Relaxed structures from a DFT study of atomic H adsorbed on Ir(111) precovered with 5.8 O per nm²

They can include metastable forms and reference structures, such as a clean host or a free molecule. Learned potentials proposed many of the starting structures, and made any amorphous part.

A slab (HIr96O6), relaxed in rev-vdW-DF2 with the first 64 atoms held:
103
Lattice="10.9144 0 0 -5.4572 9.4522 0 0 0 25" pbc="T T F"
Ir 1.364 0.788 6
Ir 4.093 0.788 6
Ir 6.822 0.788 6
Ir 9.55 0.788 6
Ir 0 3.151 6
Ir 2.729 3.151 6
Ir 5.457 3.151 6
Ir 8.186 3.151 6
Ir -1.364 5.514 6
Ir 1.364 5.514 6
Ir 4.093 5.514 6
Ir 6.822 5.514 6
Ir -2.729 7.877 6
Ir 0 7.877 6
Ir 2.729 7.877 6
Ir 5.457 7.877 6
Ir 0 0 8.228
Ir 2.729 0 8.228
Ir 5.457 0 8.228
Ir 8.186 0 8.228
Ir -1.364 2.363 8.228
Ir 1.364 2.363 8.228
Ir 4.093 2.363 8.228
Ir 6.822 2.363 8.228
Ir -2.729 4.726 8.228
Ir 0 4.726 8.228
Ir 2.729 4.726 8.228
Ir 5.457 4.726 8.228
Ir -4.093 7.089 8.228
Ir -1.364 7.089 8.228
Ir 1.364 7.089 8.228
Ir 4.093 7.089 8.228
Ir 0 1.575 10.456
Ir 2.729 1.575 10.456
Ir 5.457 1.575 10.456
Ir 8.186 1.575 10.456
Ir -1.364 3.938 10.456
Ir 1.364 3.938 10.456
Ir 4.093 3.938 10.456
Ir 6.822 3.938 10.456
Ir -2.729 6.301 10.456
Ir 0 6.301 10.456
Ir 2.729 6.301 10.456
Ir 5.457 6.301 10.456
Ir -4.093 8.665 10.456
Ir -1.364 8.665 10.456
Ir 1.364 8.665 10.456
Ir 4.093 8.665 10.456
Ir 1.364 0.788 12.684
Ir 4.093 0.788 12.684
Ir 6.822 0.788 12.684
Ir 9.55 0.788 12.684
Ir 0 3.151 12.684
Ir 2.729 3.151 12.684
Ir 5.457 3.151 12.684
Ir 8.186 3.151 12.684
Ir -1.364 5.514 12.684
Ir 1.364 5.514 12.684
Ir 4.093 5.514 12.684
Ir 6.822 5.514 12.684
Ir -2.729 7.877 12.684
Ir 0 7.877 12.684
Ir 2.729 7.877 12.684
Ir 5.457 7.877 12.684
Ir 0.009 0 14.916
Ir 5.453 0.002 14.934
Ir 1.362 2.361 14.878
Ir 4.111 2.371 14.936
Ir 6.828 2.364 14.874
Ir 9.535 2.362 14.922
Ir -2.719 4.729 14.95
Ir 0.001 4.729 14.874
Ir 2.732 4.713 14.927
Ir 5.462 4.73 14.875
Ir -1.361 7.086 14.873
Ir 1.37 7.087 14.92
Ir 4.094 7.093 14.882
Ir 6.814 7.071 14.922
Ir -2.729 9.448 14.875
Ir 2.736 9.446 14.884
Ir 0.019 1.521 17.117
Ir 8.189 1.542 17.121
Ir 2.721 1.561 17.069
Ir 1.365 3.899 17.122
Ir 6.834 3.935 17.141
Ir 0.063 6.325 17.145
Ir 2.681 6.314 17.126
Ir 5.437 6.306 17.124
Ir 1.368 8.595 17.124
Ir -4.119 8.681 17.124
Ir -1.39 8.666 17.117
Ir 4.116 8.666 17.119
Ir 5.404 1.513 17.212
Ir -1.422 3.854 17.205
Ir 4.029 3.904 17.212
Ir -2.818 6.276 17.207
O 6.868 0.708 18.432
O 0.041 3.081 18.444
O 5.502 3.166 18.436
O -1.295 5.543 18.386
O 4.057 5.579 18.437
O -2.759 7.933 18.447
H 4.112 8.653 18.721

A slab (HIr96O6), relaxed in rev-vdW-DF2 with the first 64 atoms held:
103
Lattice="10.9144 0 0 -5.4572 9.4522 0 0 0 25" pbc="T T F"
Ir 1.364 0.788 6
Ir 4.093 0.788 6
Ir 6.822 0.788 6
Ir 9.55 0.788 6
Ir 0 3.151 6
Ir 2.729 3.151 6
Ir 5.457 3.151 6
Ir 8.186 3.151 6
Ir -1.364 5.514 6
Ir 1.364 5.514 6
Ir 4.093 5.514 6
Ir 6.822 5.514 6
Ir -2.729 7.877 6
Ir 0 7.877 6
Ir 2.729 7.877 6
Ir 5.457 7.877 6
Ir 0 0 8.228
Ir 2.729 0 8.228
Ir 5.457 0 8.228
Ir 8.186 0 8.228
Ir -1.364 2.363 8.228
Ir 1.364 2.363 8.228
Ir 4.093 2.363 8.228
Ir 6.822 2.363 8.228
Ir -2.729 4.726 8.228
Ir 0 4.726 8.228
Ir 2.729 4.726 8.228
Ir 5.457 4.726 8.228
Ir -4.093 7.089 8.228
Ir -1.364 7.089 8.228
Ir 1.364 7.089 8.228
Ir 4.093 7.089 8.228
Ir 0 1.575 10.456
Ir 2.729 1.575 10.456
Ir 5.457 1.575 10.456
Ir 8.186 1.575 10.456
Ir -1.364 3.938 10.456
Ir 1.364 3.938 10.456
Ir 4.093 3.938 10.456
Ir 6.822 3.938 10.456
Ir -2.729 6.301 10.456
Ir 0 6.301 10.456
Ir 2.729 6.301 10.456
Ir 5.457 6.301 10.456
Ir -4.093 8.665 10.456
Ir -1.364 8.665 10.456
Ir 1.364 8.665 10.456
Ir 4.093 8.665 10.456
Ir 1.364 0.788 12.684
Ir 4.093 0.788 12.684
Ir 6.822 0.788 12.684
Ir 9.55 0.788 12.684
Ir 0 3.151 12.684
Ir 2.729 3.151 12.684
Ir 5.457 3.151 12.684
Ir 8.186 3.151 12.684
Ir -1.364 5.514 12.684
Ir 1.364 5.514 12.684
Ir 4.093 5.514 12.684
Ir 6.822 5.514 12.684
Ir -2.729 7.877 12.684
Ir 0 7.877 12.684
Ir 2.729 7.877 12.684
Ir 5.457 7.877 12.684
Ir 0.015 0.006 14.942
Ir 2.728 0.003 14.874
Ir 5.449 0.002 14.93
Ir 8.194 0 14.882
Ir 9.551 2.34 14.924
Ir 1.367 2.36 14.876
Ir 4.102 2.364 14.948
Ir 6.827 2.362 14.878
Ir -0.001 4.722 14.874
Ir 2.729 4.71 14.925
Ir 5.46 4.728 14.876
Ir 8.186 4.722 14.919
Ir -1.364 7.086 14.875
Ir 1.384 7.097 14.911
Ir 4.1 7.093 14.881
Ir 6.806 7.096 14.925
Ir 8.185 1.543 17.122
Ir 2.741 1.572 17.144
Ir -1.405 3.959 17.124
Ir 1.34 3.952 17.126
Ir 6.887 3.964 17.147
Ir -2.715 6.234 17.12
Ir 0.037 6.31 17.053
Ir 2.69 6.312 17.125
Ir 5.438 6.299 17.12
Ir -1.357 8.62 17.12
Ir 1.371 8.602 17.123
Ir 4.085 8.649 17.135
Ir 5.397 1.497 17.207
Ir -0.063 1.554 17.207
Ir 4.008 3.907 17.208
Ir -4.132 8.597 17.207
O 6.859 0.718 18.438
O 1.405 0.801 18.43
O -0.036 3.225 18.441
O 5.529 3.181 18.392
O 4.062 5.565 18.438
O -2.675 7.791 18.437
H 4.066 8.633 18.735

A slab (HIr96O6), relaxed in rev-vdW-DF2 with the first 64 atoms held:
103
Lattice="10.9144 0 0 -5.4572 9.4522 0 0 0 25" pbc="T T F"
Ir 1.364 0.788 6
Ir 4.093 0.788 6
Ir 6.822 0.788 6
Ir 9.55 0.788 6
Ir 0 3.151 6
Ir 2.729 3.151 6
Ir 5.457 3.151 6
Ir 8.186 3.151 6
Ir -1.364 5.514 6
Ir 1.364 5.514 6
Ir 4.093 5.514 6
Ir 6.822 5.514 6
Ir -2.729 7.877 6
Ir 0 7.877 6
Ir 2.729 7.877 6
Ir 5.457 7.877 6
Ir 0 0 8.228
Ir 2.729 0 8.228
Ir 5.457 0 8.228
Ir 8.186 0 8.228
Ir -1.364 2.363 8.228
Ir 1.364 2.363 8.228
Ir 4.093 2.363 8.228
Ir 6.822 2.363 8.228
Ir -2.729 4.726 8.228
Ir 0 4.726 8.228
Ir 2.729 4.726 8.228
Ir 5.457 4.726 8.228
Ir -4.093 7.089 8.228
Ir -1.364 7.089 8.228
Ir 1.364 7.089 8.228
Ir 4.093 7.089 8.228
Ir 0 1.575 10.456
Ir 2.729 1.575 10.456
Ir 5.457 1.575 10.456
Ir 8.186 1.575 10.456
Ir -1.364 3.938 10.456
Ir 1.364 3.938 10.456
Ir 4.093 3.938 10.456
Ir 6.822 3.938 10.456
Ir -2.729 6.301 10.456
Ir 0 6.301 10.456
Ir 2.729 6.301 10.456
Ir 5.457 6.301 10.456
Ir -4.093 8.665 10.456
Ir -1.364 8.665 10.456
Ir 1.364 8.665 10.456
Ir 4.093 8.665 10.456
Ir 1.364 0.788 12.684
Ir 4.093 0.788 12.684
Ir 6.822 0.788 12.684
Ir 9.55 0.788 12.684
Ir 0 3.151 12.684
Ir 2.729 3.151 12.684
Ir 5.457 3.151 12.684
Ir 8.186 3.151 12.684
Ir -1.364 5.514 12.684
Ir 1.364 5.514 12.684
Ir 4.093 5.514 12.684
Ir 6.822 5.514 12.684
Ir -2.729 7.877 12.684
Ir 0 7.877 12.684
Ir 2.729 7.877 12.684
Ir 5.457 7.877 12.684
Ir 2.729 0.002 14.873
Ir 8.191 0.001 14.874
Ir 9.546 2.342 14.92
Ir 1.368 2.36 14.872
Ir 4.095 2.359 14.921
Ir 6.819 2.361 14.871
Ir -2.719 4.731 14.923
Ir 0.003 4.724 14.87
Ir 2.719 4.728 14.927
Ir 5.459 4.722 14.879
Ir -1.366 7.089 14.878
Ir 1.383 7.097 14.936
Ir 4.097 7.094 14.874
Ir 6.805 7.092 14.93
Ir 0.002 9.433 14.925
Ir 0.011 0.002 14.951
Ir 2.793 1.599 17.146
Ir 5.414 1.594 17.123
Ir 8.165 1.584 17.126
Ir -1.378 3.94 17.114
Ir 1.342 3.941 17.119
Ir 4.096 3.865 17.126
Ir 6.855 3.918 17.082
Ir -2.676 6.247 17.149
Ir 0.002 6.288 17.069
Ir 5.438 6.279 17.137
Ir -1.358 8.631 17.119
Ir 4.109 8.666 17.142
Ir -0.086 1.554 17.208
Ir 2.675 6.238 17.205
Ir -4.143 8.598 17.205
Ir 1.303 8.633 17.208
H 6.879 5.398 18.167
O 1.432 0.827 18.393
O 6.784 0.853 18.439
O 4.1 5.422 18.443
O 2.772 7.894 18.435
O -0.024 3.207 18.454
O -2.673 7.842 18.452

A slab (HIr96O6), relaxed in rev-vdW-DF2 with the first 64 atoms held:
103
Lattice="10.9144 0 0 -5.4572 9.4522 0 0 0 25" pbc="T T F"
Ir 1.364 0.788 6
Ir 4.093 0.788 6
Ir 6.822 0.788 6
Ir 9.55 0.788 6
Ir 0 3.151 6
Ir 2.729 3.151 6
Ir 5.457 3.151 6
Ir 8.186 3.151 6
Ir -1.364 5.514 6
Ir 1.364 5.514 6
Ir 4.093 5.514 6
Ir 6.822 5.514 6
Ir -2.729 7.877 6
Ir 0 7.877 6
Ir 2.729 7.877 6
Ir 5.457 7.877 6
Ir 0 0 8.228
Ir 2.729 0 8.228
Ir 5.457 0 8.228
Ir 8.186 0 8.228
Ir -1.364 2.363 8.228
Ir 1.364 2.363 8.228
Ir 4.093 2.363 8.228
Ir 6.822 2.363 8.228
Ir -2.729 4.726 8.228
Ir 0 4.726 8.228
Ir 2.729 4.726 8.228
Ir 5.457 4.726 8.228
Ir -4.093 7.089 8.228
Ir -1.364 7.089 8.228
Ir 1.364 7.089 8.228
Ir 4.093 7.089 8.228
Ir 0 1.575 10.456
Ir 2.729 1.575 10.456
Ir 5.457 1.575 10.456
Ir 8.186 1.575 10.456
Ir -1.364 3.938 10.456
Ir 1.364 3.938 10.456
Ir 4.093 3.938 10.456
Ir 6.822 3.938 10.456
Ir -2.729 6.301 10.456
Ir 0 6.301 10.456
Ir 2.729 6.301 10.456
Ir 5.457 6.301 10.456
Ir -4.093 8.665 10.456
Ir -1.364 8.665 10.456
Ir 1.364 8.665 10.456
Ir 4.093 8.665 10.456
Ir 1.364 0.788 12.684
Ir 4.093 0.788 12.684
Ir 6.822 0.788 12.684
Ir 9.55 0.788 12.684
Ir 0 3.151 12.684
Ir 2.729 3.151 12.684
Ir 5.457 3.151 12.684
Ir 8.186 3.151 12.684
Ir -1.364 5.514 12.684
Ir 1.364 5.514 12.684
Ir 4.093 5.514 12.684
Ir 6.822 5.514 12.684
Ir -2.729 7.877 12.684
Ir 0 7.877 12.684
Ir 2.729 7.877 12.684
Ir 5.457 7.877 12.684
Ir 0.016 0.008 14.927
Ir 2.719 0.006 14.921
Ir 8.206 0.007 14.918
Ir 1.368 2.357 14.872
Ir 4.113 2.353 14.9
Ir 6.822 2.368 14.871
Ir 9.533 2.355 14.911
Ir -2.711 4.734 14.93
Ir 0.003 4.708 14.925
Ir 2.72 4.719 14.914
Ir 5.46 4.729 14.918
Ir -1.36 7.082 14.877
Ir 1.371 7.099 14.912
Ir 4.093 7.087 14.878
Ir 6.823 7.084 14.874
Ir -0.012 9.443 14.898
Ir 5.47 1.547 17.114
Ir 0.011 1.555 17.14
Ir 2.784 1.567 17.125
Ir 4.168 3.954 17.133
Ir 6.774 4.005 17.14
Ir 5.432 6.245 17.143
Ir -2.687 6.307 17.124
Ir 0.038 6.336 17.105
Ir 2.719 6.328 17.099
Ir -1.364 8.658 17.098
Ir 1.368 8.66 17.097
Ir 4.114 8.657 17.108
Ir 8.211 1.521 17.201
Ir 1.389 3.931 17.172
Ir -1.339 4.006 17.198
Ir -4.071 8.736 17.222
H 1.356 6.237 18.308
O 2.832 3.134 18.43
O 8.121 3.204 18.404
O 5.421 7.814 18.43
O 6.769 0.729 18.466
O 0.009 3.094 18.454
O -2.661 7.852 18.458

A slab (HIr96O6), relaxed in rev-vdW-DF2 with the first 64 atoms held:
103
Lattice="10.9144 0 0 -5.4572 9.4522 0 0 0 25" pbc="T T F"
Ir 1.364 0.788 6
Ir 4.093 0.788 6
Ir 6.822 0.788 6
Ir 9.55 0.788 6
Ir 0 3.151 6
Ir 2.729 3.151 6
Ir 5.457 3.151 6
Ir 8.186 3.151 6
Ir -1.364 5.514 6
Ir 1.364 5.514 6
Ir 4.093 5.514 6
Ir 6.822 5.514 6
Ir -2.729 7.877 6
Ir 0 7.877 6
Ir 2.729 7.877 6
Ir 5.457 7.877 6
Ir 0 0 8.228
Ir 2.729 0 8.228
Ir 5.457 0 8.228
Ir 8.186 0 8.228
Ir -1.364 2.363 8.228
Ir 1.364 2.363 8.228
Ir 4.093 2.363 8.228
Ir 6.822 2.363 8.228
Ir -2.729 4.726 8.228
Ir 0 4.726 8.228
Ir 2.729 4.726 8.228
Ir 5.457 4.726 8.228
Ir -4.093 7.089 8.228
Ir -1.364 7.089 8.228
Ir 1.364 7.089 8.228
Ir 4.093 7.089 8.228
Ir 0 1.575 10.456
Ir 2.729 1.575 10.456
Ir 5.457 1.575 10.456
Ir 8.186 1.575 10.456
Ir -1.364 3.938 10.456
Ir 1.364 3.938 10.456
Ir 4.093 3.938 10.456
Ir 6.822 3.938 10.456
Ir -2.729 6.301 10.456
Ir 0 6.301 10.456
Ir 2.729 6.301 10.456
Ir 5.457 6.301 10.456
Ir -4.093 8.665 10.456
Ir -1.364 8.665 10.456
Ir 1.364 8.665 10.456
Ir 4.093 8.665 10.456
Ir 1.364 0.788 12.684
Ir 4.093 0.788 12.684
Ir 6.822 0.788 12.684
Ir 9.55 0.788 12.684
Ir 0 3.151 12.684
Ir 2.729 3.151 12.684
Ir 5.457 3.151 12.684
Ir 8.186 3.151 12.684
Ir -1.364 5.514 12.684
Ir 1.364 5.514 12.684
Ir 4.093 5.514 12.684
Ir 6.822 5.514 12.684
Ir -2.729 7.877 12.684
Ir 0 7.877 12.684
Ir 2.729 7.877 12.684
Ir 5.457 7.877 12.684
Ir 0.015 0.004 14.899
Ir 5.45 0.002 14.926
Ir 1.365 2.364 14.874
Ir 4.11 2.37 14.937
Ir 6.827 2.366 14.871
Ir 9.536 2.365 14.925
Ir -2.72 4.727 14.949
Ir 0.002 4.73 14.873
Ir 2.731 4.71 14.924
Ir 5.463 4.727 14.873
Ir -1.36 7.086 14.871
Ir 1.37 7.086 14.936
Ir 4.093 7.087 14.878
Ir 6.819 7.068 14.924
Ir -2.724 9.449 14.871
Ir 2.731 9.448 14.878
Ir 0.007 1.507 17.122
Ir 8.19 1.539 17.127
Ir 2.717 1.558 17.069
Ir 1.364 3.894 17.124
Ir 6.832 3.932 17.137
Ir 0.033 6.307 17.14
Ir 2.676 6.275 17.146
Ir 5.435 6.305 17.129
Ir 1.33 8.607 17.144
Ir -4.135 8.677 17.126
Ir -1.393 8.668 17.123
Ir 4.146 8.682 17.08
Ir 5.402 1.515 17.207
Ir -1.426 3.857 17.206
Ir 4.03 3.898 17.21
Ir -2.817 6.268 17.209
H 2.766 7.887 18.128
O 6.855 0.746 18.442
O 0.043 3.07 18.436
O 5.493 3.159 18.432
O -1.313 5.531 18.407
O 4.086 5.546 18.449
O -2.765 7.937 18.438

A slab (Ir96O6), relaxed in rev-vdW-DF2 with the first 64 atoms held:
102
Lattice="10.9144 0 0 -5.4572 9.4522 0 0 0 25" pbc="T T F"
Ir 1.364 0.788 6
Ir 4.093 0.788 6
Ir 6.822 0.788 6
Ir 9.55 0.788 6
Ir 0 3.151 6
Ir 2.729 3.151 6
Ir 5.457 3.151 6
Ir 8.186 3.151 6
Ir -1.364 5.514 6
Ir 1.364 5.514 6
Ir 4.093 5.514 6
Ir 6.822 5.514 6
Ir -2.729 7.877 6
Ir 0 7.877 6
Ir 2.729 7.877 6
Ir 5.457 7.877 6
Ir 0 0 8.228
Ir 2.729 0 8.228
Ir 5.457 0 8.228
Ir 8.186 0 8.228
Ir -1.364 2.363 8.228
Ir 1.364 2.363 8.228
Ir 4.093 2.363 8.228
Ir 6.822 2.363 8.228
Ir -2.729 4.726 8.228
Ir 0 4.726 8.228
Ir 2.729 4.726 8.228
Ir 5.457 4.726 8.228
Ir -4.093 7.089 8.228
Ir -1.364 7.089 8.228
Ir 1.364 7.089 8.228
Ir 4.093 7.089 8.228
Ir 0 1.575 10.456
Ir 2.729 1.575 10.456
Ir 5.457 1.575 10.456
Ir 8.186 1.575 10.456
Ir -1.364 3.938 10.456
Ir 1.364 3.938 10.456
Ir 4.093 3.938 10.456
Ir 6.822 3.938 10.456
Ir -2.729 6.301 10.456
Ir 0 6.301 10.456
Ir 2.729 6.301 10.456
Ir 5.457 6.301 10.456
Ir -4.093 8.665 10.456
Ir -1.364 8.665 10.456
Ir 1.364 8.665 10.456
Ir 4.093 8.665 10.456
Ir 1.364 0.788 12.684
Ir 4.093 0.788 12.684
Ir 6.822 0.788 12.684
Ir 9.55 0.788 12.684
Ir 0 3.151 12.684
Ir 2.729 3.151 12.684
Ir 5.457 3.151 12.684
Ir 8.186 3.151 12.684
Ir -1.364 5.514 12.684
Ir 1.364 5.514 12.684
Ir 4.093 5.514 12.684
Ir 6.822 5.514 12.684
Ir -2.729 7.877 12.684
Ir 0 7.877 12.684
Ir 2.729 7.877 12.684
Ir 5.457 7.877 12.684
Ir 0.018 0.008 14.939
Ir 2.732 0.005 14.873
Ir 5.442 0.004 14.923
Ir 8.188 0.002 14.874
Ir 9.551 2.345 14.926
Ir 1.37 2.363 14.874
Ir 6.822 2.366 14.874
Ir -0.001 4.721 14.874
Ir 2.727 4.705 14.922
Ir 5.461 4.722 14.874
Ir 8.187 4.721 14.921
Ir -1.364 7.086 14.875
Ir 1.378 7.093 14.912
Ir 4.098 7.086 14.872
Ir 6.812 7.092 14.928
Ir 4.103 2.365 14.951
Ir 8.188 1.534 17.121
Ir 2.742 1.571 17.142
Ir -1.407 3.958 17.128
Ir 1.34 3.952 17.126
Ir 6.888 3.963 17.148
Ir -2.716 6.231 17.123
Ir 0.037 6.31 17.056
Ir 2.692 6.317 17.127
Ir 5.434 6.304 17.12
Ir -1.355 8.62 17.123
Ir 1.378 8.6 17.124
Ir 4.086 8.649 17.069
Ir -0.065 1.544 17.212
Ir 5.4 1.49 17.206
Ir 4.005 3.912 17.207
Ir -4.143 8.599 17.21
O 6.865 0.711 18.442
O 1.409 0.801 18.434
O -0.036 3.222 18.441
O 5.527 3.179 18.386
O 4.06 5.572 18.443
O -2.677 7.792 18.435
